Relaxed structures from a DFT study of C2H6 adsorbed on Si0.5Ge0.5(100), with OH on each dimer's Si and H on its Ge, on alternate sides of the row

They can include metastable forms and reference structures, such as a clean host or a free molecule. Learned potentials proposed many of the starting structures, and made any amorphous part.

A slab (C2Ge28H30O4Si28), relaxed in r2SCAN+rVV10 with the first 32 atoms held:
92
Lattice="11.0667 0 0 0 11.0667 0 0 0 32" pbc="T T F"
H 3.598 0.842 5.015
H 9.121 0.841 5.006
H 4.704 1.916 5.021
H 10.257 1.954 5.036
H 0.807 3.582 5.037
H 6.372 3.599 5.017
H 1.93 4.685 5.029
H 7.483 4.721 5.046
H 9.133 6.326 5.044
H 3.584 6.371 5
H 4.724 7.489 5.036
H 10.237 7.505 5.044
H 0.831 9.102 5.049
H 6.342 9.119 5.042
H 1.928 10.234 5.017
H 7.467 10.225 5.018
Ge 2.767 0 5.959
Ge 8.3 0 5.959
Si 0 2.767 5.959
Ge 5.533 2.767 5.959
Ge 2.767 5.533 5.959
Si 8.3 5.533 5.959
Si 0 8.3 5.959
Si 5.533 8.3 5.959
Si 1.383 1.383 7.343
Ge 6.917 1.383 7.343
Si 4.15 4.15 7.343
Ge 9.683 4.15 7.343
Si 1.383 6.917 7.343
Si 6.917 6.917 7.343
Ge 4.15 9.683 7.343
Ge 9.683 9.683 7.343
Si 2.723 2.81 8.675
Si 0.05 5.516 8.703
Ge 5.537 5.529 8.722
Ge 2.754 8.274 8.741
Si 8.258 8.305 8.688
Si 5.546 11.053 8.715
Ge 0.001 0.041 8.761
Ge 8.333 2.738 8.787
Ge 4.117 1.393 9.991
Ge 9.666 6.905 9.989
Si 1.367 4.132 10.133
Si 6.936 4.159 10.065
Si 1.399 9.695 10.059
Si 9.72 1.397 10.224
Ge 4.162 6.912 10.217
Ge 6.905 9.672 10.162
Ge 5.53 2.784 11.384
Si 8.292 5.536 11.358
Ge 11.053 8.324 11.378
Si 2.773 11.053 11.355
Si 0.037 2.768 11.571
Ge 2.725 5.493 11.62
Si 5.537 8.305 11.622
Ge 8.34 11.064 11.626
Si 1.451 1.286 12.806
Si 6.985 6.841 12.818
Si 4.085 9.758 12.829
Ge 6.837 1.434 12.934
Ge 9.651 4.239 12.862
Ge 1.29 6.981 12.946
Si 9.765 9.616 12.916
Ge 4.212 4.087 12.977
Si 5.013 0.422 14.107
Ge 3.264 2.149 14.132
Si 6.062 5.097 14.12
Ge 8.777 7.787 14.11
Ge 2.262 8.888 14.12
Si 0.49 10.604 14.077
Ge 7.778 3.332 14.15
Si 10.511 6.068 14.162
H 8.342 8.142 15.543
H 2.821 2.448 15.578
H 8.172 2.989 15.6
H 2.667 8.559 15.565
O 5.38 10.931 15.627
O 0.008 11.051 15.601
O 5.641 5.575 15.655
H 2.612 5.304 15.828
O 10.774 5.727 15.758
H 0.555 5.336 15.996
H 0.645 0.479 16.124
H 6.237 6.2 16.078
H 5.953 0.419 16.163
C 2.691 5.101 16.902
H 3.601 4.513 17.024
H 1.855 4.463 17.209
H 3.594 6.999 17.405
H 1.84 6.987 17.572
C 2.743 6.389 17.709
H 2.843 6.18 18.776

A slab (C2Ge28H30O4Si28), relaxed in r2SCAN+rVV10 with the first 32 atoms held:
92
Lattice="11.0667 0 0 0 11.0667 0 0 0 32" pbc="T T F"
H 3.598 0.842 5.015
H 9.121 0.841 5.006
H 4.704 1.916 5.021
H 10.257 1.954 5.036
H 0.807 3.582 5.037
H 6.372 3.599 5.017
H 1.93 4.685 5.029
H 7.483 4.721 5.046
H 9.133 6.326 5.044
H 3.584 6.371 5
H 4.724 7.489 5.036
H 10.237 7.505 5.044
H 0.831 9.102 5.049
H 6.342 9.119 5.042
H 1.928 10.234 5.017
H 7.467 10.225 5.018
Ge 2.767 0 5.959
Ge 8.3 0 5.959
Si 0 2.767 5.959
Ge 5.533 2.767 5.959
Ge 2.767 5.533 5.959
Si 8.3 5.533 5.959
Si 0 8.3 5.959
Si 5.533 8.3 5.959
Si 1.383 1.383 7.343
Ge 6.917 1.383 7.343
Si 4.15 4.15 7.343
Ge 9.683 4.15 7.343
Si 1.383 6.917 7.343
Si 6.917 6.917 7.343
Ge 4.15 9.683 7.343
Ge 9.683 9.683 7.343
Si 2.722 2.81 8.674
Si 0.048 5.518 8.703
Ge 5.537 5.529 8.72
Ge 2.755 8.274 8.742
Si 8.257 8.305 8.689
Si 5.546 11.052 8.715
Ge 0.002 0.04 8.761
Ge 8.333 2.737 8.787
Ge 4.115 1.391 9.988
Ge 9.664 6.905 9.991
Si 1.366 4.135 10.131
Si 6.934 4.158 10.063
Si 1.398 9.694 10.062
Si 9.718 1.394 10.224
Ge 4.166 6.915 10.218
Ge 6.904 9.671 10.164
Ge 5.53 2.781 11.379
Si 8.282 5.539 11.358
Ge 11.052 8.324 11.381
Si 2.771 11.055 11.357
Si 0.037 2.767 11.566
Ge 2.729 5.495 11.616
Si 5.539 8.305 11.631
Ge 8.339 11.059 11.63
Si 1.451 1.292 12.807
Ge 9.638 4.228 12.846
Si 6.987 6.842 12.835
Si 4.083 9.762 12.832
Ge 6.832 1.431 12.933
Ge 1.294 6.982 12.943
Si 9.762 9.61 12.922
Ge 4.212 4.085 12.966
Si 5.006 0.429 14.112
Ge 3.26 2.161 14.135
Ge 7.775 3.327 14.149
Si 6.056 5.087 14.12
Si 10.535 6.02 14.146
Ge 8.802 7.766 14.12
Ge 2.254 8.899 14.119
Si 0.483 10.614 14.074
H 2.818 2.481 15.577
H 8.178 2.984 15.596
H 8.366 8.125 15.553
H 2.657 8.584 15.569
O 5.376 10.938 15.631
O 0.008 11.063 15.601
O 5.608 5.532 15.657
O 10.867 5.479 15.674
H 2.66 5.97 16.039
H 0.593 0.596 16.071
H 0.544 5.884 16.131
H 6.192 6.151 16.105
H 5.938 0.434 16.171
C 2.691 6.083 17.126
H 3.562 6.703 17.34
H 3.667 4.194 17.5
H 1.815 6.655 17.453
H 1.908 4.11 17.589
C 2.775 4.732 17.821
H 2.82 4.846 18.906

A slab (C2Ge28H30O4Si28), relaxed in r2SCAN+rVV10 with the first 32 atoms held:
92
Lattice="11.0667 0 0 0 11.0667 0 0 0 32" pbc="T T F"
H 3.598 0.842 5.015
H 9.121 0.841 5.006
H 4.704 1.916 5.021
H 10.257 1.954 5.036
H 0.807 3.582 5.037
H 6.372 3.599 5.017
H 1.93 4.685 5.029
H 7.483 4.721 5.046
H 9.133 6.326 5.044
H 3.584 6.371 5
H 4.724 7.489 5.036
H 10.237 7.505 5.044
H 0.831 9.102 5.049
H 6.342 9.119 5.042
H 1.928 10.234 5.017
H 7.467 10.225 5.018
Ge 2.767 0 5.959
Ge 8.3 0 5.959
Si 0 2.767 5.959
Ge 5.533 2.767 5.959
Ge 2.767 5.533 5.959
Si 8.3 5.533 5.959
Si 0 8.3 5.959
Si 5.533 8.3 5.959
Si 1.383 1.383 7.343
Ge 6.917 1.383 7.343
Si 4.15 4.15 7.343
Ge 9.683 4.15 7.343
Si 1.383 6.917 7.343
Si 6.917 6.917 7.343
Ge 4.15 9.683 7.343
Ge 9.683 9.683 7.343
Si 2.723 2.808 8.675
Si 0.047 5.517 8.703
Ge 5.539 5.527 8.721
Ge 2.755 8.274 8.742
Si 8.256 8.307 8.688
Si 5.547 11.052 8.714
Ge 0 0.042 8.76
Ge 8.334 2.737 8.787
Ge 4.117 1.389 9.99
Ge 9.662 6.905 9.989
Si 1.364 4.131 10.13
Si 6.935 4.155 10.066
Si 1.396 9.696 10.059
Si 9.718 1.394 10.227
Ge 4.166 6.912 10.215
Ge 6.906 9.674 10.165
Ge 5.533 2.775 11.384
Si 8.284 5.539 11.358
Ge 11.048 8.328 11.376
Si 2.769 11.054 11.356
Si 0.037 2.764 11.572
Ge 2.729 5.489 11.608
Si 5.539 8.306 11.625
Ge 8.338 11.064 11.637
Si 1.453 1.289 12.814
Si 6.983 6.843 12.828
Si 4.083 9.76 12.826
Ge 9.635 4.227 12.851
Ge 1.292 6.978 12.925
Si 9.764 9.614 12.926
Ge 6.832 1.431 12.951
Ge 4.209 4.08 12.962
Si 5.003 0.418 14.122
Ge 3.263 2.158 14.142
Si 6.04 5.099 14.117
Si 10.535 6.026 14.135
Ge 8.798 7.767 14.112
Ge 2.262 8.879 14.111
Si 0.497 10.599 14.077
Ge 7.764 3.343 14.157
H 8.36 8.118 15.547
H 2.821 2.488 15.582
H 8.176 3.026 15.604
O 5.572 5.553 15.642
H 2.657 8.538 15.56
O 5.352 10.913 15.636
O 0.046 11.036 15.616
O 10.885 5.489 15.665
H 8.191 0.332 16.015
H 6.073 0.275 16.108
H 0.643 0.565 16.078
H 6.135 6.188 16.093
H 0.368 6.059 16.208
C 8.221 0.484 17.099
H 9.088 1.117 17.289
H 7.341 1.062 17.405
H 9.21 9.683 17.543
H 7.451 9.59 17.631
C 8.313 10.227 17.842
H 8.356 10.381 18.921

A slab (C2Ge28H30O4Si28), relaxed in r2SCAN+rVV10 with the first 32 atoms held:
92
Lattice="11.0667 0 0 0 11.0667 0 0 0 32" pbc="T T F"
H 3.598 0.842 5.015
H 9.121 0.841 5.006
H 4.704 1.916 5.021
H 10.257 1.954 5.036
H 0.807 3.582 5.037
H 6.372 3.599 5.017
H 1.93 4.685 5.029
H 7.483 4.721 5.046
H 9.133 6.326 5.044
H 3.584 6.371 5
H 4.724 7.489 5.036
H 10.237 7.505 5.044
H 0.831 9.102 5.049
H 6.342 9.119 5.042
H 1.928 10.234 5.017
H 7.467 10.225 5.018
Ge 2.767 0 5.959
Ge 8.3 0 5.959
Si 0 2.767 5.959
Ge 5.533 2.767 5.959
Ge 2.767 5.533 5.959
Si 8.3 5.533 5.959
Si 0 8.3 5.959
Si 5.533 8.3 5.959
Si 1.383 1.383 7.343
Ge 6.917 1.383 7.343
Si 4.15 4.15 7.343
Ge 9.683 4.15 7.343
Si 1.383 6.917 7.343
Si 6.917 6.917 7.343
Ge 4.15 9.683 7.343
Ge 9.683 9.683 7.343
Si 2.724 2.809 8.675
Si 0.048 5.517 8.702
Ge 5.538 5.527 8.722
Ge 2.755 8.274 8.742
Si 8.256 8.307 8.688
Si 5.546 11.052 8.714
Ge 0 0.042 8.76
Ge 8.333 2.738 8.788
Ge 4.117 1.39 9.99
Ge 9.662 6.905 9.986
Si 1.366 4.133 10.13
Si 6.935 4.155 10.068
Si 1.396 9.697 10.057
Si 9.718 1.395 10.226
Ge 4.166 6.913 10.216
Ge 6.904 9.674 10.165
Ge 5.534 2.774 11.386
Si 8.283 5.542 11.358
Ge 11.05 8.325 11.372
Si 2.768 11.054 11.355
Si 0.038 2.766 11.569
Ge 2.73 5.49 11.611
Si 5.538 8.306 11.627
Ge 8.338 11.064 11.634
Si 1.455 1.292 12.811
Ge 9.637 4.229 12.848
Si 6.984 6.845 12.832
Si 4.081 9.761 12.826
Ge 1.293 6.981 12.928
Si 9.765 9.611 12.916
Ge 6.835 1.429 12.953
Ge 4.21 4.08 12.963
Si 5.004 0.416 14.122
Ge 3.264 2.158 14.144
Si 6.043 5.098 14.118
Si 10.536 6.026 14.135
Ge 8.801 7.771 14.114
Ge 2.257 8.886 14.116
Si 0.489 10.606 14.07
Ge 7.77 3.343 14.154
H 2.821 2.488 15.583
H 8.192 3.032 15.599
O 5.578 5.549 15.646
H 8.37 8.133 15.55
H 2.654 8.543 15.563
O 5.352 10.896 15.63
O 0.006 11.052 15.596
O 10.883 5.483 15.663
H 6.042 0.273 16.132
H 0.56 0.624 16.054
H 6.123 6.209 16.083
H 0.362 6.053 16.212
H 8.346 0.297 16.301
H 7.26 1.362 17.218
C 8.055 0.613 17.306
H 9.656 2.06 17.506
H 7.649 10.812 17.829
C 9.246 1.205 18.047
H 10.039 0.465 18.155
H 8.964 1.547 19.044
